Relaxed crystal structures

CdAl2Se4 (Fd-3m), relaxed in r2SCAN+rVV10:
{"group": "Fd-3m", "origin": 2, "cell": {"a": 10.826}, "sites": [["Cd", "8a", 0.125, 0.125, 0.125], ["Al", "16d", 0.5, 0.5, 0.5], ["Se", "32e", 0.2634, 0.2634, 0.2634]]}
